Relaxed point defects in Mg2GeO4 (Fd-3m)

Each is one defect in a periodic cell, named by the atoms that it adds and removes. Nearby atoms may have rearranged, and its site needn't be the most stable one. Unless it was free, the lattice is the bulk crystal's, which may come from another functional.

Mg in place of one O atom (Ge12Mg25O47, charge +2), loosely relaxed in r2SCAN:
84
Lattice="8.2476 -4.1238 4.1238 8.2476 4.1238 -4.1238 4.1238 8.2476 4.1238" pbc="T T T"
O 8.064 4.18 -2.063
O 6.149 2.056 -2.02
Mg 9.86 3.667 -1.997
Ge 7.122 3.095 -0.964
Ge 11.276 7.304 -0.96
O 10.286 4.142 -0.127
O 10.338 0.014 0.011
Mg 16.368 0.023 0.014
Mg 10.36 2.024 0.045
O 8.267 2.083 -0.014
O 12.367 2.099 -0.014
Mg 12.352 4.166 0.001
O 14.392 4.168 0.003
O 8.243 6.206 -0.035
O 12.41 6.225 0.029
Mg 14.456 6.199 0.021
O 4.234 2.037 0.073
Mg 4.107 4.15 0.061
O 6.149 4.162 0.071
O 10.279 8.351 0.095
O 12.408 10.368 0.062
O 2.043 0.207 0.205
Ge 5.443 0.998 1.002
Ge 13.367 1.043 1.04
Ge 9.273 5.168 1.003
Ge 13.391 9.182 0.999
Mg 3.081 1.463 1.478
O 4.233 0.051 2.024
Mg 10.365 0.054 2.022
O 12.347 4.143 2.045
O 10.3 6.191 2.036
Mg 12.367 6.184 2.042
O 16.519 8.247 2.047
Mg 12.378 -2.037 2.059
O 8.271 -0.023 2.074
O 12.369 0 2.11
O 6.303 2.084 2.079
Mg 8.311 2.083 2.084
O 10.327 2.066 2.06
O 14.345 2.096 2.098
Mg 16.311 2.079 2.078
O 8.266 4.136 2.057
Mg 14.409 4.145 2.057
O 16.508 4.082 2.069
O 4.17 4.203 2.125
Mg 6.202 4.163 2.096
Mg 4.125 6.214 2.099
O 14.441 6.186 2.069
O 6.175 6.265 2.127
Mg 10.312 8.248 2.066
O 12.357 8.214 2.06
O 8.227 8.302 2.12
O 14.466 10.137 2.083
Mg 16.509 10.289 2.074
Ge 7.122 -0.988 3.068
Ge 11.347 3.111 3.106
Ge 15.487 7.219 3.088
Ge 7.215 7.277 3.153
Mg 9.867 -1.968 3.686
O 10.301 -0.103 4.143
O 8.281 2.05 4.127
O 6.231 4.099 4.101
Mg 8.262 4.125 4.13
O 10.304 4.137 4.137
O 14.442 4.095 4.09
Mg 16.488 4.148 4.14
Mg 10.316 6.156 4.089
O 12.353 6.177 4.076
O 16.503 6.186 4.133
O 10.443 8.183 4.071
Mg 12.455 8.216 4.093
O 18.5 8.246 4.112
O 8.066 -2.068 4.17
O 12.349 2.078 4.168
Mg 14.401 2.083 4.156
O 8.235 6.233 4.164
Mg 18.535 6.215 4.152
Ge 13.381 5.129 5.064
Ge 9.29 1.02 5.179
O 14.455 6.207 6.024
O 10.283 6.194 6.146
O 10.326 2.056 6.206
Mg 10.297 4.119 6.176
O 12.396 4.171 6.23

Mg in place of one O atom (Ge12Mg25O47, charge +4), loosely relaxed in r2SCAN:
84
Lattice="8.2476 -4.1238 4.1238 8.2476 4.1238 -4.1238 4.1238 8.2476 4.1238" pbc="T T T"
Mg 10.204 3.941 -2.092
O 8.22 4.102 -2.112
Mg 12.431 2.038 -2.026
O 6.109 2.054 -2.02
O 10.422 2.064 -1.96
Ge 7.175 3.088 -1.026
Ge 11.861 8.119 -0.157
O 10.318 4.192 -0.114
O 8.246 6.181 -0.088
O 1.966 -0.016 0.04
O 8.226 2.023 -0.035
O 12.337 2.072 -0.019
O 6.139 4.125 0.004
Mg 12.354 4.082 0.036
O 14.384 4.124 -0.009
O 12.339 6.338 -0.018
O 12.389 10.049 0.008
O 4.025 2.035 0.149
Mg 10.308 2.071 0.06
O 10.171 8.381 0.108
Ge 5.277 0.885 0.883
Ge 13.331 1.019 1.02
Ge 9.277 5.179 0.981
Ge 13.675 9.294 1.103
O 12.368 8.221 1.794
Mg 10.275 0.003 2.036
O 12.308 -0.031 2.047
O 4.04 0.171 2.046
O 6.079 2.042 2.021
Mg 16.248 2.018 2.019
O 8.271 4.113 2.027
O 12.333 4.115 2.034
Mg 6.263 4.174 2.011
O 10.295 6.209 2.03
O 14.391 6.169 2.038
O 16.46 8.242 2.027
O 8.218 0.008 2.053
O 10.288 2.037 2.055
Mg 8.253 2.051 2.052
O 14.322 2.057 2.071
O 16.496 4.033 2.056
Mg 14.395 4.114 2.06
Mg 12.347 6.108 2.083
O 6.147 6.184 2.058
Mg 10.154 8.239 2.09
O 8.167 8.288 2.099
Mg 3.905 2.227 2.186
O 4.109 4.141 2.197
Ge 7.192 -1.028 3.092
Ge 11.316 3.077 3.082
Ge 7.168 7.208 3.097
Ge 15.427 7.207 3.071
Mg 10.172 -2.131 3.856
O 10.394 8.132 4.027
O 8.216 -2.085 4.144
Mg 12.345 0.04 4.056
O 8.278 2.018 4.114
O 12.34 2.036 4.117
Mg 14.393 2.066 4.115
O 6.227 4.081 4.08
Mg 8.302 4.083 4.098
O 10.305 4.111 4.128
O 14.397 4.084 4.092
Mg 16.426 4.118 4.104
Mg 10.309 6.106 4.085
O 12.338 6.179 4.079
O 16.415 6.167 4.115
Mg 18.375 6.28 4.141
Mg 12.398 8.196 4.135
O 18.52 8.25 4.108
O 14.379 8.27 4.065
Mg 20.532 8.259 4.091
O 10.321 -0.136 4.193
Mg 6.271 2.005 4.162
O 8.207 6.203 4.16
Ge 13.357 5.123 5.095
Ge 9.29 0.978 5.184
Mg 12.345 2.111 6.105
O 14.392 6.199 6.083
Mg 16.423 6.2 6.138
O 10.309 2.041 6.221
Mg 10.277 4.109 6.165
O 12.34 4.121 6.194
O 10.29 6.207 6.157

Mg in place of one O atom (Ge12Mg25O47, charge -2), loosely relaxed in r2SCAN:
84
Lattice="8.2476 -4.1238 4.1238 8.2476 4.1238 -4.1238 4.1238 8.2476 4.1238" pbc="T T T"
Mg 10.166 3.883 -2.116
O 8.199 4.173 -2.058
Mg 4.083 2.089 -1.974
O 6.134 2.09 -1.979
Ge 7.205 3.103 -0.993
Ge 11.513 7.777 -0.562
Mg 10.244 2.023 -0.073
O 10.217 4.059 -0.062
O 1.986 0.046 0.01
O 10.317 0.018 0.033
O 14.395 0.067 -0.005
Mg 16.44 0.057 -0.005
O 8.216 2.025 0.019
O 12.303 2.041 -0.015
O 3.849 2.267 0.001
Mg 12.312 4.062 0.013
O 14.426 4.073 0.013
O 6.198 4.179 -0.002
O 12.529 5.993 0.042
Mg 6.167 6.186 0.019
O 8.216 6.224 -0.025
O 12.266 10.495 -0.032
O 10.02 8.53 0.205
Ge 5.436 0.743 0.721
Ge 13.178 9.082 0.808
Ge 13.355 1.07 1.039
Ge 9.262 5.153 0.964
O 4.27 4.253 1.907
O 14.284 10.15 1.947
O 8.238 -0.014 2.033
O 10.268 2.051 2.025
O 8.267 4.134 2.048
O 10.323 6.137 1.982
Mg 12.383 6.15 2.012
Mg 16.4 10.315 2.03
Mg 10.295 0.021 2.067
O 12.337 0.043 2.074
Mg 4.003 1.994 2.065
O 6.219 2.129 2.133
Mg 8.205 2.064 2.065
O 14.404 2.084 2.076
Mg 16.445 2.086 2.083
Mg 6.23 4.148 2.054
O 12.351 4.079 2.051
Mg 14.407 4.123 2.054
O 16.46 4.111 2.096
O 6.189 6.237 2.076
O 14.461 6.161 2.073
Mg 10.312 8.229 2.067
O 8.213 8.292 2.141
O 16.501 8.263 2.055
O 3.846 -0.072 2.188
O 12.389 8.15 2.154
Ge 7.181 -1.035 3.06
Ge 11.3 3.069 3.069
Ge 15.444 7.249 3.083
Ge 7.196 7.242 3.156
O 10.626 7.899 3.911
Mg 10.202 -2.029 4.017
Mg 10.351 6.045 4.043
O 8.215 -2.051 4.142
O 10.239 0.032 4.108
Mg 12.338 0.067 4.106
Mg 6.233 2.043 4.13
O 8.263 2.058 4.137
O 12.354 2.101 4.12
O 6.299 4.089 4.075
Mg 8.239 4.116 4.114
O 10.274 4.08 4.132
O 14.431 4.08 4.114
O 12.407 6.076 4.068
O 8.277 6.189 4.127
Mg 12.483 8.144 4.097
Mg 16.409 4.18 4.178
O 16.425 6.258 4.182
Mg 18.472 6.316 4.198
Ge 13.399 5.11 5.144
Ge 9.263 1.03 5.205
O 10.269 6.177 6.149
O 14.382 6.202 6.148
O 10.284 2.085 6.227
Mg 12.366 2.094 6.194
Mg 10.276 4.127 6.19
O 12.326 4.141 6.189

Mg in place of one O atom (Ge12Mg25O47, charge -4), loosely relaxed in r2SCAN:
84
Lattice="8.2476 -4.1238 4.1238 8.2476 4.1238 -4.1238 4.1238 8.2476 4.1238" pbc="T T T"
Mg 10.263 3.782 -2.285
O 8.263 4.162 -2.154
Mg 4.153 2.059 -2.059
O 6.197 2.106 -2.042
Ge 7.271 3.145 -1.048
Ge 11.745 7.672 -0.841
O 10.513 3.925 -0.452
O 8.132 6.378 -0.311
Mg 10.047 5.94 -0.224
Mg 10.26 2.016 -0.109
O 12.338 2.006 -0.069
Mg 12.398 4.064 -0.053
O 6.218 4.182 -0.062
O 12.313 10.481 -0.114
Mg 8.229 0.017 -0.002
O 14.428 -0.001 0.01
Mg 2.11 2.073 -0.007
O 4.11 2.123 -0.018
O 8.223 2.078 0.009
O 14.453 4.113 -0.012
Mg 14.41 6.16 0.005
Mg 10.309 10.306 0.026
O 6.195 0.049 0.06
O 12.397 6.028 0.113
O 10.133 8.341 0.185
Ge 13.147 9.027 0.757
Ge 13.338 1.018 0.996
Ge 5.119 1.071 1.033
Ge 9.593 4.665 1.671
O 4.33 4.371 1.791
O 4.109 -0.052 1.947
O 10.226 1.841 1.912
Mg 16.325 2.077 1.945
O 14.307 10.083 1.869
Mg 10.296 -0.051 2.031
O 8.242 -0.043 2.043
O 12.356 -0.045 2.035
O 14.367 2.069 1.976
O 16.485 4.128 2.001
Mg 6.241 4.158 2.033
O 12.544 4.154 1.984
O 6.215 6.242 2.002
Mg 16.402 10.256 2.028
O 6.136 -2.066 2.137
O 10.342 -2.057 2.083
Mg 8.232 1.982 2.098
O 6.149 2.056 2.083
Mg 14.451 4.146 2.05
Mg 12.383 6.168 2.118
O 14.451 6.17 2.065
O 16.501 8.237 2.134
O 8.244 8.302 2.094
Mg 10.31 8.265 2.146
O 12.333 8.214 2.184
O 8.081 3.886 2.349
O 10.445 6.354 2.354
Ge 11.156 3.266 2.905
Ge 7.211 -1.033 3.087
Ge 7.252 7.204 3.067
Ge 15.431 7.211 3.102
Mg 12.388 0.122 4.028
O 12.297 2.191 3.988
O 8.292 -2.065 4.099
O 10.334 -0.048 4.105
Mg 14.45 2.107 4.062
O 6.292 4.013 4.105
Mg 16.463 4.149 4.114
O 14.439 4.175 4.123
O 8.232 6.184 4.139
O 16.481 6.208 4.145
O 14.396 8.21 4.132
O 6.186 8.296 4.057
O 8.256 1.979 4.153
Mg 10.315 6.221 4.248
O 12.391 6.221 4.195
Mg 8.236 4.044 4.254
O 10.21 4.235 4.386
Ge 9.335 1.006 5.157
Ge 13.412 5.17 5.166
Mg 12.381 2.176 6.061
O 10.319 2.047 6.215
O 12.362 4.18 6.204
Mg 10.283 4.124 6.264
Mg 12.364 4.155 8.201

Mg in place of one O atom (Ge12Mg25O47, charge +3, atomic moments summing to 0.4 μB), loosely relaxed in r2SCAN:
84
Lattice="8.2476 -4.1238 4.1238 8.2476 4.1238 -4.1238 4.1238 8.2476 4.1238" pbc="T T T"
Mg 10.179 4.025 -2.098
O 8.19 4.065 -2.124
O 6.102 2.042 -2.03
O 10.417 2.112 -1.965
Ge 7.169 3.071 -1.03
Ge 11.898 8.097 -0.171
O 10.319 4.165 -0.074
O 8.245 6.182 -0.061
O 8.237 2.018 -0.041
O 12.356 2.071 -0.013
O 6.139 4.112 0
Mg 12.357 4.097 0.025
O 14.387 4.128 -0.016
O 12.34 6.319 -0.049
O 12.38 10.042 -0.006
O 4.047 2.053 0.143
Mg 10.319 2.075 0.055
O 10.2 8.368 0.111
Ge 5.277 0.969 0.963
Ge 13.365 1.024 1.026
Ge 9.285 5.178 0.993
Ge 13.661 9.328 1.115
O 12.376 8.224 1.806
Mg 10.283 -0.005 2.044
O 12.325 -0.027 2.045
Mg 16.391 2.024 2.022
O 6.184 2.064 2.047
Mg 6.241 4.135 2.008
O 8.269 4.118 2.036
O 12.353 4.11 2.035
Mg 14.421 4.103 2.049
O 6.147 6.153 2.036
O 10.31 6.213 2.042
O 14.395 6.169 2.03
O 16.454 8.254 2.027
Mg 4.178 -2.05 2.086
O 8.229 0.006 2.052
O 4.066 0.163 2.063
O 10.296 2.036 2.053
O 14.395 2.048 2.059
Mg 8.266 2.056 2.055
O 16.494 4.063 2.059
Mg 12.357 6.106 2.083
Mg 10.16 8.245 2.11
O 8.17 8.27 2.081
Mg 3.438 2.192 2.151
O 4.096 4.096 2.176
Ge 7.186 -1.025 3.078
Ge 11.325 3.077 3.079
Ge 7.17 7.184 3.076
Ge 15.429 7.206 3.068
Mg 10.159 -2.143 3.938
O 8.188 -2.087 4.113
Mg 12.349 0.024 4.07
Mg 6.249 2.011 4.132
O 8.274 2.034 4.119
O 12.354 2.033 4.105
Mg 14.416 2.05 4.099
O 6.202 4.099 4.094
Mg 8.293 4.091 4.097
O 10.309 4.116 4.12
O 14.402 4.088 4.094
Mg 16.443 4.113 4.106
Mg 10.304 6.131 4.093
O 8.211 6.183 4.146
O 12.346 6.184 4.087
O 16.416 6.169 4.121
Mg 18.387 6.266 4.142
O 6.081 8.172 4.12
O 10.362 8.177 4.07
Mg 12.382 8.206 4.144
O 18.518 8.238 4.096
O 14.379 8.268 4.066
Mg 20.53 8.263 4.085
O 10.319 -0.1 4.159
Ge 13.367 5.125 5.109
Ge 9.291 0.986 5.173
Mg 12.352 2.097 6.097
O 10.284 6.201 6.147
O 14.392 6.187 6.127
O 10.313 2.044 6.215
Mg 10.274 4.111 6.162
O 12.336 4.11 6.181
Mg 16.423 6.189 6.162

Mg in place of one O atom (Ge12Mg25O47, charge +1, atomic moments summing to 0.7 μB), loosely relaxed in r2SCAN:
84
Lattice="8.2476 -4.1238 4.1238 8.2476 4.1238 -4.1238 4.1238 8.2476 4.1238" pbc="T T T"
O 9.833 4.832 -3.018
O 7.667 4.164 -2.032
Mg 9.357 3.416 -1.825
Mg 11.124 5.236 -1.701
Ge 11.225 7.482 -1.105
Ge 6.903 3.049 -0.919
O 8.299 2.154 -0.161
O 10.316 4.135 -0.178
O 12.362 6.12 -0.107
O 8.313 6.183 -0.116
Mg 16.432 0.152 0.023
Mg 10.452 1.962 0.027
O 12.417 2.037 -0.036
O 14.472 4.17 -0.018
O 4.041 2.026 0.102
Mg 12.507 4.013 0.053
O 6.037 4.16 0.12
O 10.326 8.455 0.096
O 12.485 10.452 0.116
Ge 5.261 1.009 0.97
Ge 9.294 5.167 0.981
Ge 13.432 9.171 0.963
Ge 13.428 1.019 1.051
O 8.274 0.047 1.971
Mg 16.415 2.022 1.965
O 6.268 2.085 1.974
Mg 8.299 2.081 2.01
O 10.343 2.07 2.015
O 8.286 4.109 1.997
O 12.385 4.134 2.026
O 6.24 6.177 1.995
O 10.343 6.171 2.004
Mg 12.384 6.17 1.966
O 14.45 6.199 2.007
O 8.29 8.234 2.007
Mg 10.313 8.229 2.039
O 12.376 8.198 2.012
O 16.532 8.236 2.014
O 10.305 -2.067 2.074
O 4.318 -0.054 2.057
Mg 10.328 0.007 2.052
O 12.389 -0.01 2.101
O 14.38 2.149 2.054
O 16.544 4.098 2.053
Mg 6.201 4.161 2.078
Mg 14.48 4.17 2.054
O 4.211 4.333 2.14
O 14.505 10.114 2.062
O 10.157 10.23 2.117
Ge 7.191 -0.963 2.994
Ge 11.368 3.105 3.078
Ge 7.272 7.19 3.065
Ge 15.488 7.223 3.052
Mg 10.19 -1.977 4.04
O 8.174 -1.961 4.059
O 10.311 0.009 4.12
Mg 6.185 2.053 4.053
O 8.274 2.065 4.074
O 12.377 2.101 4.138
Mg 14.435 2.08 4.094
O 6.245 4.071 4.065
Mg 8.294 4.1 4.092
O 10.335 4.128 4.108
O 14.469 4.133 4.096
Mg 16.54 4.148 4.096
O 8.329 6.129 4.085
Mg 10.358 6.163 4.072
O 12.401 6.18 4.065
O 16.486 6.202 4.117
O 10.393 8.234 4.055
Mg 12.43 8.233 4.052
O 14.453 8.227 4.131
O 18.535 8.274 4.061
Mg 12.31 0.053 4.212
Mg 18.546 6.283 4.171
Ge 13.422 5.158 5.116
Ge 9.289 1.07 5.158
Mg 8.278 6.169 6.121
O 10.33 6.191 6.107
O 10.34 2.089 6.198
Mg 12.442 2.163 6.208
Mg 10.326 4.139 6.156
O 12.426 4.167 6.238
Mg 16.431 6.148 6.175

Mg in place of one Ge atom (Ge11Mg25O48, charge -1, atomic moments summing to 0.9 μB), relaxed in r2SCAN:
84
Lattice="8.2476 -4.1238 4.1238 8.2476 4.1238 -4.1238 4.1238 8.2476 4.1238" pbc="T T T"
O 10.22 6.093 -2.158
Mg 4.125 2.068 -2.057
O 6.172 2.062 -2.051
O 10.307 2.063 -2.061
Mg 12.365 2.066 -2.062
O 8.238 4.102 -2.084
Mg 10.296 4.139 -2.058
Mg 8.266 6.176 -2.077
Ge 7.221 3.087 -1.03
Mg 11.362 7.217 -1.032
O 6.183 0 0
O 10.297 0.021 0.009
O 8.255 2.049 0.008
O 4.12 2.078 0
Mg 10.306 2.066 -0.001
O 12.367 2.066 -0.005
O 6.203 4.137 -0.013
O 10.311 4.103 0.004
Mg 12.38 4.135 0.02
O 14.45 4.105 0.004
Mg 6.195 6.188 -0.003
O 8.244 6.191 -0.006
Mg 14.43 6.177 0.011
Mg 8.267 8.262 0.009
Mg 10.298 10.294 -0.004
O 12.368 10.311 -0.016
O 12.481 6.091 0.095
O 10.22 8.343 0.092
Ge 5.15 1.042 1.042
Ge 13.409 1.033 1.032
Ge 9.288 5.161 1.024
Ge 13.398 9.268 1.02
O 8.252 0.005 2.043
O 4.234 4.221 1.965
O 6.204 6.2 2.048
Mg 10.297 8.244 2.046
O 10.311 -2.052 2.068
O 4.12 -0.007 2.071
Mg 10.308 0.004 2.062
O 12.366 0.004 2.069
O 6.206 2.064 2.063
Mg 8.248 2.065 2.064
O 10.297 2.058 2.054
O 14.45 2.065 2.062
Mg 6.181 4.135 2.053
O 8.248 4.122 2.065
O 12.387 4.111 2.075
Mg 14.442 4.125 2.061
O 16.488 4.12 2.065
O 10.312 6.182 2.083
Mg 12.381 6.167 2.052
O 14.45 6.182 2.082
O 12.368 8.239 2.07
O 8.239 8.27 2.084
O 16.5 8.267 2.057
Ge 7.216 -1.037 3.075
Ge 11.333 3.095 3.091
Ge 7.221 7.217 3.099
Ge 15.464 7.235 3.1
O 8.235 -2.084 4.094
Mg 10.297 -2.057 4.138
O 10.309 0.007 4.101
Mg 12.379 0.024 4.134
O 8.246 2.066 4.12
O 12.386 2.08 4.106
O 6.208 4.124 4.123
Mg 8.249 4.122 4.122
O 10.298 4.132 4.128
O 14.45 4.124 4.121
O 8.256 6.179 4.137
Mg 10.307 6.187 4.12
O 12.368 6.191 4.12
O 16.483 6.216 4.147
Mg 4.125 8.242 4.118
O 6.172 8.238 4.123
Mg 12.365 8.248 4.12
O 18.559 8.241 4.114
Ge 9.285 1.026 5.16
Ge 13.409 5.153 5.153
O 10.31 2.084 6.179
Mg 12.38 2.052 6.162
Mg 10.309 4.124 6.182
O 12.366 4.117 6.182
O 10.296 6.178 6.164

Ge in place of one O atom (Ge13Mg24O47, charge +2), loosely relaxed in r2SCAN:
84
Lattice="8.2476 -4.1238 4.1238 8.2476 4.1238 -4.1238 4.1238 8.2476 4.1238" pbc="T T T"
Mg 10.216 3.955 -2.121
O 8.213 4.082 -2.069
O 10.33 2.022 -2.019
Mg 12.357 2.047 -2.047
O 6.123 2.069 -1.99
Ge 7.208 3.063 -0.984
Ge 11.607 7.503 -0.794
O 10.312 4.161 -0.073
O 8.293 6.184 -0.087
O 6.17 0.027 0.04
Mg 8.264 0.006 0.012
O 10.318 0.023 0
O 8.268 2.049 0.034
Mg 10.317 2.071 0.026
O 12.351 2.089 0.001
O 6.196 4.126 0.024
O 14.406 4.149 -0.001
Mg 4.187 4.191 0.019
Mg 12.345 4.168 0.014
Mg 6.199 6.176 -0.017
Mg 14.486 6.195 0.05
Mg 8.276 8.225 0.009
O 12.353 10.272 0.024
O 12.483 6.238 0.11
O 10.332 8.343 0.131
Mg 12.249 12.262 0.057
O 3.938 2.105 0.235
Ge 13.344 1.022 1.029
Ge 9.299 5.17 1.01
Ge 5.171 1.023 1.115
Ge 13.43 9.265 1.061
Ge 2.399 2.425 1.5
Mg 10.325 -0.004 2.026
Mg 16.31 1.961 1.99
Mg 14.421 4.11 2.04
O 6.258 6.19 1.994
O 8.282 -0.018 2.095
O 12.339 -0.019 2.108
O 4.024 0.058 2.088
O 10.315 2.021 2.092
O 6.208 2.079 2.099
Mg 8.269 2.054 2.078
O 14.363 2.055 2.068
O 16.557 4.017 2.069
O 8.3 4.116 2.069
O 12.356 4.145 2.061
Mg 6.283 4.163 2.069
O 4.328 4.314 2.111
O 10.3 6.219 2.058
Mg 12.381 6.198 2.087
O 14.461 6.156 2.092
Mg 4.204 6.268 2.063
O 16.514 8.244 2.06
O 8.242 8.301 2.1
Mg 10.299 8.279 2.126
O 12.366 8.253 2.087
Ge 7.139 -1.014 3.058
Ge 11.337 3.102 3.096
Ge 7.262 7.161 3.073
Ge 15.478 7.223 3.104
Mg 9.9 -2.479 3.554
O 8.083 -2.139 4.078
O 8.288 2.039 4.138
O 12.372 2.078 4.14
O 6.229 4.125 4.142
Mg 8.283 4.121 4.14
O 10.322 4.131 4.148
O 14.455 4.078 4.059
Mg 10.289 6.181 4.106
O 12.32 6.212 4.082
O 16.518 6.16 4.107
O 6.113 8.084 4.088
O 18.501 8.222 4.128
O 8.268 6.17 4.15
Mg 18.533 6.199 4.159
O 10.354 -0.178 4.348
Ge 13.374 5.122 4.994
Ge 9.276 1.057 5.236
O 14.456 6.208 5.948
O 10.25 6.204 6.145
Mg 16.484 6.209 6.133
O 10.356 2.068 6.217
Mg 10.306 4.142 6.189
O 12.414 4.186 6.201

Ge in place of one O atom (Ge13Mg24O47, charge +4), loosely relaxed in r2SCAN:
84
Lattice="8.2476 -4.1238 4.1238 8.2476 4.1238 -4.1238 4.1238 8.2476 4.1238" pbc="T T T"
O 8.258 4.087 -2.097
Mg 10.287 4.069 -2.051
O 6.12 2.065 -2.024
O 10.412 2.127 -1.965
Ge 7.214 3.073 -1.024
O 8.262 6.181 -0.059
Ge 11.959 7.897 -0.061
O 6.166 0.008 0.021
Mg 8.222 -0.023 0.038
O 8.255 2.017 -0.028
O 12.354 2.078 -0.017
O 6.173 4.113 0.003
Mg 12.357 4.131 0.015
O 14.42 4.102 0.001
O 10.317 4.162 -0.039
Mg 14.487 6.116 0.026
Mg 6.191 6.184 -0.001
O 12.365 10.105 -0.016
Mg 10.323 2.089 0.054
O 12.422 6.201 0.073
O 10.262 8.316 0.104
O 3.962 2.133 0.216
Ge 13.373 1.028 0.982
Ge 9.3 5.184 1.018
Ge 5.19 1.009 1.108
Ge 13.613 9.398 1.107
Ge 2.776 2.793 1.678
O 12.367 8.24 1.827
Mg 10.303 -0.018 1.934
O 12.319 -0.041 1.981
Mg 16.326 1.993 2.03
Mg 6.271 4.118 2.013
Mg 14.411 4.082 2.047
O 6.151 6.137 2.049
O 16.469 8.247 2.018
Mg 4.179 -2.055 2.09
O 4.071 0.046 2.085
O 8.281 -0.017 2.094
Mg 8.269 2.047 2.057
O 10.303 1.994 2.085
O 14.373 2.024 2.07
O 6.207 2.085 2.086
O 16.523 4.032 2.062
O 8.281 4.115 2.053
O 12.357 4.087 2.055
Mg 12.37 6.073 2.127
O 14.421 6.142 2.052
O 10.307 6.237 2.069
O 8.162 8.29 2.097
O 4.039 4.042 2.222
Mg 10.163 8.269 2.16
Ge 7.198 -1.045 3.087
Ge 11.321 3.071 3.089
Ge 7.19 7.165 3.083
Ge 15.441 7.208 3.06
Mg 10.094 -2.318 3.689
Mg 12.463 0.084 3.906
O 14.371 8.272 4.031
O 8.221 -2.115 4.131
O 8.271 2.038 4.118
O 12.361 2.027 4.127
O 6.103 4.102 4.098
Mg 8.291 4.099 4.103
O 10.316 4.114 4.131
O 14.42 4.073 4.078
Mg 16.471 4.099 4.114
O 8.207 6.155 4.143
Mg 10.281 6.16 4.116
O 12.318 6.202 4.093
O 16.476 6.153 4.068
Mg 18.463 6.226 4.135
O 6.108 8.163 4.145
O 18.541 8.223 4.098
Mg 20.538 8.193 4.126
O 10.392 -0.167 4.353
Ge 13.356 5.113 5.046
Ge 9.239 1.053 5.222
O 14.432 6.207 5.99
Mg 12.367 2.111 6.12
Mg 16.455 6.199 6.065
O 10.334 2.049 6.209
Mg 10.293 4.124 6.169
O 12.38 4.13 6.193
O 10.303 6.18 6.165

Ge in place of one O atom (Ge13Mg24O47, charge +6), loosely relaxed in r2SCAN:
84
Lattice="8.2476 -4.1238 4.1238 8.2476 4.1238 -4.1238 4.1238 8.2476 4.1238" pbc="T T T"
Mg 10.301 3.941 -2.21
O 8.315 4.121 -2.151
O 10.389 2.054 -1.953
Ge 7.236 3.103 -1.096
Ge 12.252 8.176 -0.582
O 6.282 4.201 -0.078
O 10.304 4.43 -0.085
O 8.541 6.174 -0.094
O 12.232 6.348 -0.1
O 10.441 8.155 -0.064
Mg 10.352 1.947 0.042
O 12.335 2.039 -0.024
O 4.057 2.057 0.013
O 8.295 2.121 -0.029
Mg 12.479 3.993 -0.019
O 14.45 4.096 0.003
O 12.337 9.986 0.04
O 6.144 -0.007 0.078
Mg 8.203 -0.032 0.084
Ge 10.445 6.361 0.061
Ge 13.361 1 1.003
Ge 5.089 1.054 1.075
Ge 8.997 4.853 1.166
Ge 13.437 9.257 1.354
Mg 16.257 2.009 1.907
Mg 6.189 4.083 1.887
O 4.238 4.284 1.868
O 10.208 6.115 1.875
Mg 10.299 -0.008 2.045
O 12.331 -0.028 2.025
O 10.246 2.124 1.996
O 14.357 2.071 2.039
Mg 14.427 4.107 2.035
O 12.331 4.173 1.972
O 6.257 6.155 1.959
O 14.444 6.157 2.029
O 8.272 8.236 2.005
O 16.46 8.246 2.046
O 10.305 10.33 2.017
O 6.165 -2.083 2.085
O 4.011 0.044 2.106
O 8.264 -0.028 2.068
Mg 8.211 1.931 2.116
O 6.135 2.07 2.115
O 16.563 3.994 2.109
O 12.267 8.165 2.123
O 8.084 3.93 2.236
Mg 12.49 6.128 2.233
Mg 10.232 8.385 2.261
Ge 11.309 3.125 3.032
Ge 7.228 7.195 3.047
Ge 7.228 -1.061 3.078
Ge 15.46 7.198 3.092
Mg 10.281 -2.106 3.891
Mg 12.34 0 4.03
O 12.321 2.057 4.018
Mg 14.296 2.097 4.035
O 8.291 -2.092 4.103
O 10.312 -0.093 4.135
Mg 6.312 1.948 4.142
O 14.379 4.1 4.067
O 10.293 4.163 4.076
Mg 16.346 4.22 4.11
O 8.22 6.128 4.098
O 12.301 6.184 4.148
O 16.496 6.172 4.113
Mg 18.46 6.292 4.11
O 6.148 8.211 4.075
O 14.37 8.214 4.076
O 18.577 8.257 4.107
O 8.286 2.013 4.169
O 5.844 4.039 4.152
Mg 8.294 4.044 4.208
Mg 10.286 6.189 4.212
Ge 13.372 5.145 5.126
Ge 9.328 0.959 5.189
Mg 12.372 2.177 5.97
O 14.448 6.178 6.084
O 10.349 2.027 6.224
Mg 10.295 4.111 6.168
O 12.352 4.112 6.173
Mg 8.298 6.168 6.195
Mg 16.473 6.2 6.159
Mg 12.349 4.155 8.165
